Relaxed structures: R3m InGaZnO4(11-20) on Fm-3m SrS(100)

3 cells of InGaZnO4(11-20) on 8 of SrS(100), with [2-201] along [01-3]; the film is strained by +2.0% and −3.5% in the plane and +1.1% along its normal. The learned potential PET-MAD placed the film on the substrate, for up to three pairs of terminations. DFT then relaxed up to 6 Å on each side of the interface, with the rest of the substrate held and the rest of the film rigid, and the same atoms of each slab alone.

The interface (33 Ga, 33 In, 132 O, 48 S, 48 Sr and 33 Zn atoms), relaxed in r2SCAN+rVV10:
327
Lattice="4.2603 8.5205 0 -12.7808 8.5205 0 0 0 48" pbc="T T F"
Sr -2.126 2.133 6.842
S -4.257 4.264 6.797
S 0.004 4.264 6.797
Sr -6.387 6.393 6.842
Sr -2.126 6.393 6.842
Sr 2.134 6.393 6.842
S -12.777 8.524 6.797
S -8.517 8.524 6.797
S -4.257 8.524 6.797
S 0.004 8.524 6.797
Sr -10.647 10.653 6.842
Sr -6.387 10.653 6.842
Sr -2.126 10.653 6.842
S -8.517 12.784 6.797
S -4.257 12.784 6.797
Sr -6.387 14.913 6.842
S -2.127 2.134 9.8
Sr -4.255 4.264 9.784
Sr 0.005 4.264 9.784
S -6.387 6.395 9.8
S -2.127 6.395 9.8
S 2.133 6.395 9.8
Sr -12.776 8.524 9.784
Sr -8.516 8.524 9.784
Sr -4.255 8.524 9.784
Sr 0.005 8.524 9.784
S -10.648 10.655 9.8
S -6.387 10.655 9.8
S -2.127 10.655 9.8
Sr -8.516 12.785 9.784
Sr -4.255 12.785 9.784
S -6.387 14.915 9.8
S 0 0 12.806
Sr -2.13 2.13 12.806
S -4.26 4.26 12.806
S 0 4.26 12.806
Sr -6.39 6.39 12.806
Sr -2.13 6.39 12.806
Sr 2.13 6.39 12.806
S -8.521 8.521 12.806
S -4.26 8.521 12.806
S 0 8.521 12.806
Sr -10.651 10.651 12.806
Sr -6.39 10.651 12.806
Sr -2.13 10.651 12.806
S -8.521 12.781 12.806
S -4.26 12.781 12.806
Sr -6.39 14.911 12.806
Sr 0 0 15.819
S -2.13 2.13 15.819
Sr -4.26 4.26 15.819
Sr 0 4.26 15.819
S -6.39 6.39 15.819
S -2.13 6.39 15.819
S 2.13 6.39 15.819
Sr -8.521 8.521 15.819
Sr -4.26 8.521 15.819
Sr 0 8.521 15.819
S -10.651 10.651 15.819
S -6.39 10.651 15.819
S -2.13 10.651 15.819
Sr -8.521 12.781 15.819
Sr -4.26 12.781 15.819
S -6.39 14.911 15.819
S -4.283 12.796 18.728
Sr -2.133 2.122 18.84
S -4.269 4.197 18.782
Sr -6.379 6.39 18.778
Sr -2.119 6.381 18.836
S -8.544 8.511 18.83
S -4.241 8.498 18.784
Sr -10.605 10.648 18.845
Sr -6.382 10.612 18.762
Sr -2.172 10.622 18.821
S -8.521 12.833 18.816
Sr -6.374 14.947 18.813
S 0.037 4.209 18.898
Sr 2.099 6.423 18.855
S -12.759 8.543 19.024
S 0.003 8.55 18.957
S -6.376 10.645 21.592
Sr -4.39 12.806 21.632
Sr -4.386 4.237 21.744
S -6.397 6.317 21.661
S -2.169 6.304 21.705
Sr -8.366 12.868 21.718
S 2.082 6.314 21.81
S -2.195 2.151 21.915
Sr -4.36 8.401 21.868
Sr -8.387 8.504 21.924
S -2.418 10.734 21.919
Sr 0.099 4.216 21.96
S -10.397 10.656 21.951
S -6.321 14.901 21.956
Sr -0.006 8.432 22.246
Sr -12.648 8.562 22.168
O -3.891 4.088 24.218
O 1.648 4.087 24.248
O -5.143 12.56 24.168
Ga 1.923 5.982 24.318
O -3.997 7.793 24.299
O 1.552 7.912 24.347
O -9.67 7.96 24.337
Ga -5.269 14.52 24.347
O -0.321 1.614 24.44
In -2.144 2.763 24.366
In -9.451 11.159 24.358
In -3.378 11.276 24.357
O -9.028 14.817 24.43
Ga -3.683 5.929 24.542
O -7.61 10.162 24.476
O -1.871 6.233 24.631
O -7.699 6.271 24.561
O -1.635 10.073 24.673
Zn -7.814 8.31 24.935
Zn -2.109 8.254 24.868
Zn 3.381 8.361 24.994
In -6.396 11.454 25.781
O -8.319 12.463 25.812
O -1.173 3.941 25.924
O -4.524 10.374 25.933
O -2.53 12.471 25.931
In 0.682 2.931 25.957
Zn -4.763 8.427 26.05
O 1.191 10.372 26.031
In -0.673 11.431 26.005
Ga -8.145 14.403 26.016
O -6.25 14.367 26.001
Ga -6.706 5.895 26.064
O -4.789 5.857 26.094
O 0.936 5.892 26.065
Zn -10.494 8.394 26.063
Zn 0.868 8.421 26.141
O -10.291 10.355 26.087
Ga -0.945 5.898 26.165
O -6.573 7.856 26.329
O -8.075 16.373 26.29
O -0.922 7.846 26.394
O -5.449 12.436 27.64
O -0.257 1.89 27.7
In -2.103 2.946 27.72
O -3.992 3.921 27.708
O 1.676 3.927 27.705
O -7.654 5.784 27.737
Ga -3.862 5.878 27.734
Ga 1.841 5.864 27.718
O -9.489 7.817 27.698
O -3.798 7.844 27.708
O 1.91 7.838 27.736
O -7.349 10.424 27.657
O -1.692 10.423 27.732
In -9.197 11.479 27.68
In -3.552 11.477 27.684
O -9.046 14.29 27.718
Ga -5.296 14.374 27.681
O -1.975 5.769 27.767
Zn -7.63 8.504 27.841
Zn -1.965 8.516 27.87
Zn 3.752 8.497 27.859
In 0.746 2.866 29.388
O -1.125 3.935 29.388
Ga -6.698 5.875 29.387
O -4.79 5.895 29.387
Ga -1.018 5.875 29.387
O 0.891 5.895 29.387
O -6.643 7.837 29.387
O -0.963 7.837 29.387
Zn -10.405 8.38 29.387
Zn -4.724 8.38 29.387
Zn 0.956 8.38 29.387
O -10.159 10.332 29.388
O -4.479 10.332 29.388
O 1.201 10.332 29.388
In -6.355 11.386 29.388
In -0.675 11.386 29.388
O -8.226 12.456 29.388
O -2.545 12.456 29.388
Ga -8.118 14.395 29.387
O -6.21 14.416 29.387
O -8.063 16.357 29.387
O -0.219 1.812 31.061
In -2.095 2.866 31.061
O -3.966 3.935 31.061
O 1.715 3.935 31.061
O -7.63 5.895 31.06
Ga -3.858 5.875 31.06
O -1.95 5.895 31.06
Ga 1.823 5.875 31.06
O -9.483 7.837 31.06
O -3.803 7.837 31.06
O 1.877 7.837 31.06
Zn -7.564 8.38 31.06
Zn -1.884 8.38 31.06
Zn 3.796 8.38 31.06
O -7.319 10.332 31.061
O -1.639 10.332 31.061
In -9.195 11.386 31.061
In -3.515 11.386 31.061
O -5.386 12.456 31.061
O -9.05 14.416 31.06
Ga -5.278 14.395 31.06
In 0.746 2.866 32.734
O -1.125 3.935 32.734
Ga -6.698 5.875 32.733
O -4.79 5.895 32.733
Ga -1.018 5.875 32.733
O 0.891 5.895 32.733
O -6.643 7.837 32.734
O -0.963 7.837 32.734
Zn -10.405 8.38 32.734
Zn -4.724 8.38 32.734
Zn 0.956 8.38 32.734
O -10.159 10.332 32.734
O -4.479 10.332 32.734
O 1.201 10.332 32.734
In -6.355 11.386 32.734
In -0.675 11.386 32.734
O -8.226 12.456 32.734
O -2.545 12.456 32.734
Ga -8.118 14.395 32.733
O -6.21 14.416 32.733
O -8.063 16.357 32.734
O -0.219 1.812 34.408
In -2.095 2.866 34.407
O -3.966 3.935 34.407
O 1.715 3.935 34.407
O -7.63 5.895 34.406
Ga -3.858 5.875 34.406
O -1.95 5.895 34.406
Ga 1.823 5.875 34.406
O -9.483 7.837 34.407
O -3.803 7.837 34.407
O 1.877 7.837 34.407
Zn -7.564 8.38 34.407
Zn -1.884 8.38 34.407
Zn 3.796 8.38 34.407
O -7.319 10.332 34.408
O -1.639 10.332 34.408
In -9.195 11.386 34.407
In -3.515 11.386 34.407
O -5.386 12.456 34.407
O -9.05 14.416 34.406
Ga -5.278 14.395 34.406
In 0.746 2.866 36.081
O -1.125 3.935 36.081
Ga -6.698 5.875 36.079
O -4.79 5.895 36.08
Ga -1.018 5.875 36.079
O 0.891 5.895 36.08
O -6.643 7.837 36.08
O -0.963 7.837 36.08
Zn -10.405 8.38 36.08
Zn -4.724 8.38 36.08
Zn 0.956 8.38 36.08
O -10.159 10.332 36.081
O -4.479 10.332 36.081
O 1.201 10.332 36.081
In -6.355 11.386 36.081
In -0.675 11.386 36.081
O -8.226 12.456 36.081
O -2.545 12.456 36.081
Ga -8.118 14.395 36.079
O -6.21 14.416 36.08
O -8.063 16.357 36.08
In -2.092 2.797 37.727
Ga -3.854 5.871 37.72
Ga 1.827 5.871 37.72
O -7.639 5.997 37.739
O -1.958 5.997 37.739
Zn -7.592 8.354 37.734
Zn -1.911 8.354 37.734
Zn 3.769 8.354 37.734
In -9.193 11.318 37.727
In -3.512 11.318 37.727
Ga -5.274 14.392 37.72
O -9.059 14.518 37.739
O -0.194 1.773 37.755
O -3.93 3.922 37.763
O 1.751 3.922 37.763
O -9.531 7.885 37.785
O -3.851 7.885 37.785
O 1.829 7.885 37.785
O -7.294 10.294 37.755
O -1.614 10.294 37.755
O -5.35 12.442 37.763
O -1.043 3.963 39.186
O -8.143 12.484 39.186
O -2.463 12.484 39.186
O -4.798 5.932 39.346
O 0.883 5.932 39.346
O -6.218 14.453 39.346
Ga -6.681 5.906 39.416
Ga -1.001 5.906 39.416
Ga -8.101 14.427 39.416
In 0.733 2.871 39.509
O -6.721 7.875 39.522
O -1.04 7.875 39.522
Zn -10.47 8.368 39.497
Zn -4.79 8.368 39.497
Zn 0.89 8.368 39.497
O -10.192 10.357 39.51
O -4.511 10.357 39.51
O 1.169 10.357 39.51
In -6.367 11.392 39.509
In -0.687 11.392 39.509
O -8.141 16.396 39.522
Zn -7.929 8.662 40.833
Zn -2.248 8.662 40.833
Zn 3.432 8.662 40.833
In -2.092 3.288 40.936
Ga -3.697 5.862 40.914
Ga 1.984 5.862 40.914
In -9.193 11.808 40.936
In -3.513 11.808 40.936
Ga -5.117 14.383 40.914
O -7.538 5.561 41.037
O -1.857 5.561 41.037
O -8.958 14.081 41.037
O -0.513 1.971 41.097
O -7.614 10.491 41.097
O -1.933 10.491 41.097
O -4.025 4.039 41.193
O 1.655 4.039 41.193
O -9.516 7.68 41.151
O -3.836 7.68 41.151
O 1.845 7.68 41.151
O -5.445 12.559 41.193

The strained slab of R3m InGaZnO4(11-20) alone (33 Ga, 33 In, 132 O and 33 Zn atoms), relaxed in r2SCAN+rVV10:
231
Lattice="4.2603 8.5205 0 -12.7808 8.5205 0 0 0 30.24" pbc="T T F"
O -4.024 4.03 6.67
O 1.656 4.03 6.67
O -9.512 7.671 6.708
O -3.832 7.671 6.708
O 1.848 7.671 6.708
O -5.444 12.551 6.67
O -0.507 1.964 6.759
O -7.544 5.557 6.827
O -1.863 5.557 6.827
O -7.607 10.484 6.759
O -1.927 10.484 6.759
O -8.964 14.077 6.827
In -2.085 3.28 6.925
Ga -3.699 5.854 6.942
Ga 1.981 5.854 6.942
In -9.186 11.801 6.925
In -3.505 11.801 6.925
Ga -5.119 14.374 6.942
Zn -7.926 8.657 7.029
Zn -2.245 8.657 7.029
Zn 3.435 8.657 7.029
O -6.713 7.867 8.335
O -1.032 7.867 8.335
O -10.177 10.354 8.341
O -4.497 10.354 8.341
O 1.183 10.354 8.341
O -8.133 16.387 8.335
In 0.741 2.864 8.351
Ga -6.678 5.898 8.44
Ga -0.998 5.898 8.44
Zn -10.464 8.37 8.36
Zn -4.783 8.37 8.36
Zn 0.897 8.37 8.36
In -6.359 11.384 8.351
In -0.679 11.384 8.351
Ga -8.098 14.419 8.44
O -4.797 5.923 8.511
O 0.884 5.923 8.511
O -6.217 14.443 8.511
O -1.044 3.954 8.668
O -8.144 12.475 8.668
O -2.464 12.475 8.668
O -0.183 1.77 10.098
In -2.087 2.787 10.131
O -3.926 3.914 10.09
O 1.754 3.914 10.09
Ga -3.849 5.864 10.133
Ga 1.832 5.864 10.133
O -7.634 5.987 10.117
O -1.954 5.987 10.117
O -9.522 7.873 10.069
O -3.842 7.873 10.069
O 1.838 7.873 10.069
Zn -7.585 8.354 10.12
Zn -1.905 8.354 10.12
Zn 3.775 8.354 10.12
O -7.283 10.29 10.098
O -1.603 10.29 10.098
In -9.187 11.308 10.131
In -3.507 11.308 10.131
O -5.346 12.435 10.09
Ga -5.269 14.384 10.133
O -9.054 14.508 10.117
In 0.751 2.859 11.774
O -1.12 3.928 11.774
Ga -6.693 5.867 11.773
O -4.785 5.888 11.774
Ga -1.012 5.867 11.773
O 0.896 5.888 11.774
O -6.638 7.829 11.774
O -0.958 7.829 11.774
Zn -10.399 8.373 11.774
Zn -4.719 8.373 11.774
Zn 0.961 8.373 11.774
O -10.154 10.325 11.775
O -4.474 10.325 11.775
O 1.207 10.325 11.775
In -6.35 11.379 11.774
In -0.669 11.379 11.774
O -8.221 12.448 11.774
O -2.54 12.448 11.774
Ga -8.113 14.388 11.773
O -6.205 14.409 11.774
O -8.058 16.35 11.774
O -0.213 1.804 13.448
In -2.09 2.859 13.448
O -3.96 3.928 13.448
O 1.72 3.928 13.448
O -7.625 5.888 13.447
Ga -3.853 5.867 13.447
O -1.944 5.888 13.447
Ga 1.828 5.867 13.447
O -9.478 7.829 13.447
O -3.798 7.829 13.447
O 1.883 7.829 13.447
Zn -7.559 8.373 13.447
Zn -1.879 8.373 13.447
Zn 3.802 8.373 13.447
O -7.314 10.325 13.448
O -1.634 10.325 13.448
In -9.19 11.379 13.448
In -3.51 11.379 13.448
O -5.38 12.448 13.448
O -9.045 14.409 13.447
Ga -5.273 14.388 13.447
In 0.751 2.859 15.121
O -1.12 3.928 15.121
Ga -6.693 5.867 15.12
O -4.785 5.888 15.12
Ga -1.012 5.867 15.12
O 0.896 5.888 15.12
O -6.638 7.829 15.12
O -0.958 7.829 15.12
Zn -10.399 8.373 15.12
Zn -4.719 8.373 15.12
Zn 0.961 8.373 15.12
O -10.154 10.325 15.121
O -4.474 10.325 15.121
O 1.207 10.325 15.121
In -6.35 11.379 15.121
In -0.669 11.379 15.121
O -8.221 12.448 15.121
O -2.54 12.448 15.121
Ga -8.113 14.388 15.12
O -6.205 14.409 15.12
O -8.058 16.35 15.12
O -0.213 1.804 16.794
In -2.09 2.859 16.794
O -3.96 3.928 16.794
O 1.72 3.928 16.794
O -7.625 5.888 16.793
Ga -3.853 5.867 16.793
O -1.944 5.888 16.793
Ga 1.828 5.867 16.793
O -9.478 7.829 16.794
O -3.798 7.829 16.794
O 1.883 7.829 16.794
Zn -7.559 8.373 16.794
Zn -1.879 8.373 16.794
Zn 3.802 8.373 16.794
O -7.314 10.325 16.794
O -1.634 10.325 16.794
In -9.19 11.379 16.794
In -3.51 11.379 16.794
O -5.38 12.448 16.794
O -9.045 14.409 16.793
Ga -5.273 14.388 16.793
In 0.751 2.859 18.467
O -1.12 3.928 18.467
Ga -6.693 5.867 18.466
O -4.785 5.888 18.466
Ga -1.012 5.867 18.466
O 0.896 5.888 18.466
O -6.638 7.829 18.467
O -0.958 7.829 18.467
Zn -10.399 8.373 18.467
Zn -4.719 8.373 18.467
Zn 0.961 8.373 18.467
O -10.154 10.325 18.468
O -4.474 10.325 18.468
O 1.207 10.325 18.468
In -6.35 11.379 18.467
In -0.669 11.379 18.467
O -8.221 12.448 18.467
O -2.54 12.448 18.467
Ga -8.113 14.388 18.466
O -6.205 14.409 18.466
O -8.058 16.35 18.467
O -0.188 1.766 20.141
In -2.087 2.79 20.114
O -3.924 3.914 20.15
O 1.756 3.914 20.15
Ga -3.849 5.864 20.107
Ga 1.832 5.864 20.107
O -7.633 5.99 20.125
O -1.953 5.99 20.125
Zn -7.587 8.346 20.121
Zn -1.906 8.346 20.121
Zn 3.774 8.346 20.121
O -7.289 10.286 20.141
O -1.608 10.286 20.141
In -9.187 11.31 20.114
In -3.507 11.31 20.114
O -5.345 12.435 20.15
Ga -5.269 14.384 20.107
O -9.054 14.511 20.125
O -9.526 7.878 20.172
O -3.846 7.878 20.172
O 1.835 7.878 20.172
O -1.037 3.956 21.572
O -8.138 12.477 21.572
O -2.458 12.477 21.572
O -4.793 5.925 21.732
O 0.888 5.925 21.732
O -6.213 14.445 21.732
Ga -6.676 5.899 21.803
Ga -0.995 5.899 21.803
Ga -8.096 14.419 21.803
In 0.739 2.864 21.896
O -6.716 7.868 21.909
O -1.035 7.868 21.909
Zn -10.465 8.36 21.883
Zn -4.785 8.36 21.883
Zn 0.896 8.36 21.883
O -10.187 10.35 21.896
O -4.506 10.35 21.896
O 1.174 10.35 21.896
In -6.362 11.384 21.896
In -0.682 11.384 21.896
O -8.136 16.388 21.909
Zn -7.923 8.655 23.219
Zn -2.243 8.655 23.219
Zn 3.437 8.655 23.219
In -2.087 3.28 23.323
Ga -3.692 5.855 23.301
Ga 1.989 5.855 23.301
In -9.188 11.801 23.323
In -3.507 11.801 23.323
Ga -5.112 14.375 23.301
O -7.532 5.553 23.424
O -1.852 5.553 23.424
O -8.953 14.074 23.424
O -0.508 1.963 23.484
O -9.511 7.672 23.538
O -3.831 7.672 23.538
O 1.85 7.672 23.538
O -7.609 10.484 23.484
O -1.928 10.484 23.484
O -4.02 4.031 23.58
O 1.66 4.031 23.58
O -5.44 12.552 23.58
